Relaxed structures from a DFT study of Ge at the Σ9 (114)[1-10] symmetric tilt grain boundary in bcc Mo

They can include metastable forms and reference structures, such as a clean host or a free molecule. Learned potentials proposed many of the starting structures, and made any amorphous part.

A periodic cell (1 Ge and 143 Mo atoms), relaxed in r2SCAN with the first 20 atoms held:
144
Lattice="8.9117 0 0 0 9.4523 0 0 0 27.2938" pbc="T T T"
Mo 1.114 3.699 0.082
Mo 5.57 3.699 0.082
Mo 3.342 8.425 0.082
Mo 7.798 8.425 0.082
Mo 1.114 1.07 0.304
Mo 5.57 1.07 0.304
Mo 3.342 5.796 0.304
Mo 7.798 5.796 0.304
Mo 3.342 3.192 1.466
Mo 7.798 3.192 1.466
Mo 1.114 7.918 1.466
Mo 5.57 7.918 1.466
Mo 3.342 0.528 25.355
Mo 7.798 0.528 25.355
Mo 1.114 5.255 25.355
Mo 5.57 5.255 25.355
Mo 3.342 3.078 26.033
Mo 7.798 3.078 26.033
Mo 1.114 7.804 26.033
Mo 5.57 7.804 26.033
Mo 3.345 0.626 2.088
Mo 7.8 0.626 2.088
Mo 1.115 5.352 2.087
Mo 5.572 5.353 2.087
Mo 1.117 2.662 2.862
Mo 5.574 2.662 2.861
Mo 3.345 7.389 2.861
Mo 7.801 7.389 2.861
Mo 1.119 0.063 3.557
Mo 5.574 0.062 3.558
Mo 3.347 4.789 3.556
Mo 7.802 4.789 3.556
Mo 5.575 6.858 4.348
Mo 3.347 2.131 4.35
Mo 7.803 2.131 4.351
Mo 1.119 6.858 4.351
Mo 1.12 4.257 5.047
Mo 5.576 4.257 5.047
Mo 3.349 8.982 5.05
Mo 7.804 8.983 5.05
Mo 1.121 1.624 5.816
Mo 5.577 1.625 5.813
Mo 3.348 6.353 5.812
Mo 7.804 6.354 5.811
Mo 3.348 3.736 6.525
Mo 7.806 3.737 6.525
Mo 1.121 8.462 6.527
Mo 5.577 8.463 6.53
Mo 3.349 1.089 7.322
Mo 7.804 1.089 7.323
Mo 1.121 5.819 7.325
Mo 5.577 5.821 7.318
Mo 1.121 3.203 8.016
Mo 5.577 3.205 8.019
Mo 3.346 7.933 8.027
Mo 7.809 7.933 8.028
Mo 1.122 0.579 8.793
Mo 5.577 0.575 8.78
Mo 3.35 5.308 8.77
Mo 7.805 5.308 8.77
Mo 3.357 2.696 9.488
Mo 7.8 2.696 9.487
Mo 1.123 7.43 9.502
Mo 5.578 7.427 9.503
Mo 3.349 0.039 10.301
Mo 7.809 0.039 10.302
Mo 1.123 4.766 10.274
Mo 5.579 4.773 10.278
Mo 1.124 2.167 10.984
Mo 5.58 2.159 10.989
Mo 3.352 6.901 10.988
Mo 7.808 6.901 10.989
Mo 3.386 4.201 11.671
Mo 7.774 4.202 11.672
Mo 5.58 8.918 11.718
Mo 1.124 8.933 11.765
Mo 3.372 1.643 12.39
Mo 7.79 1.643 12.39
Mo 1.125 6.372 12.373
Mo 5.58 6.366 12.393
Ge 1.123 3.753 13.454
Mo 5.581 1.005 13.734
Mo 1.125 1.064 13.75
Mo 3.348 5.721 13.738
Mo 7.814 5.721 13.738
Mo 5.577 3.619 13.927
Mo 3.335 8.362 13.904
Mo 7.818 8.362 13.907
Mo 3.365 1.527 15.132
Mo 7.793 1.524 15.133
Mo 1.124 6.222 15.128
Mo 5.578 6.263 15.096
Mo 1.121 8.805 15.699
Mo 5.577 8.814 15.744
Mo 3.364 4.098 15.788
Mo 7.791 4.097 15.788
Mo 5.577 2.041 16.518
Mo 1.122 2.066 16.523
Mo 3.347 6.773 16.519
Mo 7.808 6.773 16.518
Mo 1.121 4.649 17.247
Mo 5.577 4.644 17.191
Mo 3.346 9.372 17.196
Mo 7.807 9.371 17.197
Mo 3.355 2.585 18.013
Mo 7.799 2.585 18.014
Mo 1.121 7.309 17.996
Mo 5.577 7.309 17.995
Mo 1.12 0.464 18.687
Mo 5.575 0.456 18.707
Mo 3.346 5.189 18.722
Mo 7.806 5.189 18.722
Mo 1.12 3.083 19.482
Mo 5.576 3.087 19.469
Mo 3.343 7.816 19.468
Mo 7.808 7.816 19.467
Mo 3.348 0.975 20.176
Mo 7.802 0.975 20.177
Mo 1.119 5.707 20.182
Mo 5.575 5.705 20.173
Mo 3.347 3.624 20.98
Mo 7.803 3.624 20.98
Mo 1.119 8.348 20.973
Mo 5.575 8.351 20.971
Mo 1.118 1.507 21.678
Mo 5.574 1.51 21.681
Mo 3.349 6.239 21.684
Mo 7.8 6.239 21.684
Mo 1.118 4.138 22.436
Mo 5.573 4.136 22.435
Mo 3.346 8.863 22.432
Mo 7.801 8.863 22.432
Mo 3.345 2.016 23.149
Mo 7.801 2.016 23.149
Mo 1.117 6.744 23.149
Mo 5.573 6.743 23.149
Mo 3.344 4.679 23.941
Mo 7.8 4.678 23.941
Mo 1.117 9.405 23.94
Mo 5.572 9.403 23.936
Mo 1.115 2.555 24.648
Mo 5.571 2.554 24.65
Mo 3.344 7.282 24.651
Mo 7.8 7.282 24.651

A slab (1 Ge and 143 Mo atoms), relaxed in r2SCAN with the first 20 atoms held:
144
Lattice="8.9117 0 0 0 9.4523 0 0 0 38.85" pbc="T T F"
Mo 3.34 0.533 18.124
Mo 7.796 0.533 18.124
Mo 1.112 5.259 18.124
Mo 5.568 5.259 18.124
Mo 3.34 3.082 18.81
Mo 7.796 3.082 18.81
Mo 1.112 7.808 18.81
Mo 5.568 7.808 18.81
Mo 1.112 3.729 20.151
Mo 5.568 3.729 20.151
Mo 3.34 8.455 20.151
Mo 7.796 8.455 20.151
Mo 1.112 1.107 20.379
Mo 5.568 1.107 20.379
Mo 3.34 5.833 20.379
Mo 7.796 5.833 20.379
Mo 3.34 3.213 21.536
Mo 7.796 3.213 21.536
Mo 1.112 7.939 21.536
Mo 5.568 7.939 21.536
Ge 1.109 0.989 6.521
Mo 5.564 1.071 6.495
Mo 3.332 5.808 6.495
Mo 7.801 5.808 6.495
Mo 5.564 3.55 7.139
Mo 3.287 8.248 7.136
Mo 7.844 8.247 7.135
Mo 1.106 3.55 7.175
Mo 5.564 6.265 7.74
Mo 3.397 1.511 7.77
Mo 7.73 1.51 7.77
Mo 1.109 6.206 7.762
Mo 5.565 8.861 8.43
Mo 3.332 4.161 8.454
Mo 7.799 4.162 8.454
Mo 1.109 8.812 8.546
Mo 1.109 2.067 9.228
Mo 5.565 2.09 9.287
Mo 3.344 6.809 9.286
Mo 7.786 6.809 9.287
Mo 1.109 4.703 10.013
Mo 5.564 4.689 10
Mo 3.345 9.426 10.009
Mo 7.784 9.427 10.009
Mo 3.331 2.575 10.748
Mo 7.8 2.575 10.749
Mo 5.565 7.298 10.745
Mo 1.109 7.297 10.759
Mo 1.11 0.461 11.48
Mo 5.565 0.462 11.466
Mo 3.336 5.185 11.474
Mo 7.796 5.185 11.474
Mo 1.11 3.082 12.222
Mo 5.566 3.092 12.239
Mo 3.336 7.819 12.248
Mo 7.796 7.82 12.248
Mo 3.34 0.996 12.961
Mo 7.792 0.996 12.961
Mo 1.11 5.715 12.977
Mo 5.566 5.722 12.96
Mo 3.341 3.629 13.728
Mo 7.792 3.629 13.729
Mo 1.11 8.356 13.721
Mo 5.566 8.359 13.725
Mo 5.567 1.517 14.449
Mo 3.341 6.245 14.448
Mo 7.793 6.244 14.448
Mo 1.111 1.522 14.451
Mo 1.112 4.141 15.195
Mo 5.568 4.142 15.199
Mo 3.338 8.869 15.206
Mo 7.796 8.869 15.205
Mo 3.34 2.023 15.926
Mo 7.796 2.023 15.926
Mo 1.112 6.747 15.932
Mo 5.568 6.746 15.928
Mo 3.34 4.677 16.706
Mo 7.797 4.677 16.706
Mo 1.113 9.405 16.701
Mo 5.568 9.403 16.702
Mo 1.113 2.557 17.428
Mo 5.569 2.557 17.424
Mo 3.34 7.283 17.422
Mo 7.798 7.283 17.422
Mo 3.34 0.647 22.167
Mo 7.796 0.647 22.167
Mo 1.112 5.373 22.167
Mo 5.568 5.373 22.167
Mo 1.113 2.684 22.932
Mo 5.569 2.684 22.932
Mo 3.341 7.41 22.931
Mo 7.797 7.41 22.931
Mo 1.113 0.084 23.63
Mo 5.568 0.083 23.63
Mo 3.341 4.81 23.63
Mo 7.796 4.81 23.63
Mo 3.339 2.155 24.423
Mo 7.795 2.155 24.423
Mo 1.111 6.881 24.424
Mo 5.567 6.881 24.423
Mo 1.111 4.278 25.135
Mo 5.567 4.278 25.135
Mo 3.339 9.004 25.135
Mo 7.795 9.004 25.135
Mo 1.111 1.646 25.885
Mo 5.567 1.646 25.885
Mo 3.339 6.373 25.885
Mo 7.795 6.372 25.885
Mo 3.339 3.756 26.596
Mo 7.795 3.756 26.596
Mo 1.111 8.482 26.596
Mo 5.567 8.482 26.596
Mo 3.339 1.113 27.388
Mo 7.794 1.113 27.388
Mo 1.111 5.84 27.388
Mo 5.567 5.84 27.388
Mo 1.11 3.23 28.105
Mo 5.566 3.23 28.105
Mo 3.338 7.956 28.105
Mo 7.794 7.956 28.105
Mo 1.109 0.617 28.847
Mo 5.565 0.617 28.847
Mo 3.337 5.343 28.847
Mo 7.793 5.343 28.847
Mo 3.338 2.736 29.561
Mo 7.794 2.736 29.561
Mo 1.111 7.462 29.561
Mo 5.566 7.462 29.561
Mo 3.338 0.07 30.401
Mo 7.794 0.07 30.401
Mo 1.11 4.796 30.401
Mo 5.566 4.796 30.401
Mo 1.11 2.155 31.093
Mo 5.566 2.155 31.093
Mo 3.338 6.881 31.093
Mo 7.794 6.881 31.093
Mo 3.337 4.173 31.713
Mo 7.793 4.173 31.713
Mo 1.109 8.899 31.713
Mo 5.565 8.899 31.713
Mo 3.338 1.714 32.356
Mo 7.794 1.714 32.356
Mo 1.11 6.44 32.356
Mo 5.566 6.44 32.356

A slab (1 Ge and 144 Mo atoms), relaxed in r2SCAN with the first 20 atoms held:
145
Lattice="8.9117 0 0 0 9.4523 0 0 0 38.85" pbc="T T F"
Mo 3.34 0.533 18.124
Mo 7.796 0.533 18.124
Mo 1.112 5.259 18.124
Mo 5.568 5.259 18.124
Mo 3.34 3.082 18.81
Mo 7.796 3.082 18.81
Mo 1.112 7.808 18.81
Mo 5.568 7.808 18.81
Mo 1.112 3.729 20.151
Mo 5.568 3.729 20.151
Mo 3.34 8.455 20.151
Mo 7.796 8.455 20.151
Mo 1.112 1.107 20.379
Mo 5.568 1.107 20.379
Mo 3.34 5.833 20.379
Mo 7.796 5.833 20.379
Mo 3.34 3.213 21.536
Mo 7.796 3.213 21.536
Mo 1.112 7.939 21.536
Mo 5.568 7.939 21.536
Mo 1.113 1.047 6.496
Mo 5.568 1.047 6.496
Mo 3.34 5.773 6.496
Mo 7.796 5.773 6.496
Mo 1.111 3.506 7.136
Mo 5.567 3.506 7.136
Mo 3.339 8.232 7.136
Mo 7.795 8.232 7.136
Mo 3.339 1.493 7.759
Mo 7.795 1.493 7.759
Mo 1.111 6.219 7.759
Mo 5.567 6.219 7.759
Mo 3.34 4.134 8.453
Mo 7.796 4.134 8.453
Mo 1.112 8.86 8.453
Mo 5.568 8.86 8.453
Mo 1.112 2.073 9.287
Mo 5.568 2.073 9.287
Mo 3.34 6.799 9.287
Mo 7.796 6.799 9.286
Mo 1.111 4.68 10.005
Mo 5.567 4.68 10.005
Mo 3.339 9.406 10.005
Mo 7.795 9.406 10.005
Mo 3.34 2.567 10.749
Mo 7.796 2.567 10.749
Mo 1.112 7.294 10.749
Mo 5.568 7.294 10.749
Mo 1.112 0.453 11.473
Mo 5.568 0.453 11.473
Mo 3.34 5.179 11.473
Mo 7.796 5.179 11.473
Mo 1.112 3.087 12.248
Mo 5.568 3.087 12.247
Mo 3.34 7.813 12.247
Mo 7.796 7.813 12.247
Mo 3.34 0.988 12.961
Mo 7.795 0.988 12.961
Mo 1.112 5.715 12.961
Mo 5.567 5.715 12.961
Mo 3.34 3.626 13.723
Mo 7.796 3.626 13.723
Mo 1.112 8.352 13.724
Mo 5.568 8.352 13.724
Mo 1.112 1.515 14.447
Mo 5.568 1.515 14.447
Mo 3.34 6.241 14.447
Mo 7.796 6.241 14.447
Mo 1.113 4.139 15.204
Mo 5.569 4.139 15.204
Mo 3.341 8.866 15.204
Mo 7.796 8.866 15.204
Mo 3.341 2.018 15.926
Mo 7.797 2.018 15.926
Mo 1.113 6.744 15.926
Mo 5.569 6.745 15.926
Mo 3.341 4.675 16.702
Mo 7.797 4.675 16.702
Mo 1.113 9.401 16.703
Mo 5.569 9.401 16.703
Mo 1.113 2.555 17.424
Mo 5.569 2.555 17.424
Mo 3.341 7.282 17.424
Mo 7.797 7.282 17.424
Mo 3.341 0.646 22.166
Mo 7.796 0.646 22.165
Mo 1.112 5.372 22.169
Mo 5.569 5.373 22.168
Mo 1.113 2.681 22.93
Mo 5.569 2.682 22.932
Mo 3.342 7.41 22.933
Mo 7.797 7.41 22.933
Mo 1.113 0.081 23.629
Mo 5.569 0.081 23.631
Mo 3.341 4.81 23.628
Mo 7.797 4.81 23.628
Mo 3.34 2.153 24.426
Mo 7.795 2.152 24.426
Mo 1.112 6.879 24.423
Mo 5.568 6.88 24.422
Mo 1.112 4.276 25.131
Mo 5.568 4.274 25.133
Mo 3.34 9.002 25.135
Mo 7.797 9.002 25.135
Mo 1.112 1.649 25.886
Mo 5.567 1.646 25.891
Mo 3.34 6.368 25.883
Mo 7.795 6.367 25.883
Mo 3.339 3.755 26.593
Mo 7.797 3.754 26.593
Mo 1.112 8.476 26.599
Mo 5.568 8.477 26.601
Mo 3.345 1.107 27.393
Mo 7.791 1.107 27.393
Mo 1.112 5.832 27.393
Mo 5.568 5.838 27.382
Mo 1.111 3.215 28.1
Mo 5.567 3.22 28.114
Mo 3.342 7.955 28.112
Mo 7.792 7.956 28.111
Mo 1.111 0.604 28.828
Mo 3.343 5.335 28.848
Mo 7.79 5.335 28.849
Mo 5.567 0.607 28.865
Mo 3.349 2.725 29.551
Mo 7.787 2.725 29.551
Mo 1.111 7.468 29.589
Mo 5.568 7.46 29.574
Mo 3.351 0.059 30.415
Mo 7.784 0.06 30.415
Mo 1.112 4.795 30.387
Mo 5.567 4.806 30.371
Mo 1.111 2.099 31.051
Mo 5.567 2.157 31.132
Mo 3.353 6.873 31.087
Mo 7.781 6.873 31.086
Mo 1.111 8.9 31.685
Mo 5.566 8.906 31.723
Mo 3.339 4.217 31.753
Mo 7.794 4.217 31.752
Mo 3.329 1.776 32.386
Mo 7.808 1.776 32.386
Mo 1.11 6.312 32.366
Mo 5.567 6.362 32.362
Ge 1.11 3.74 33.11
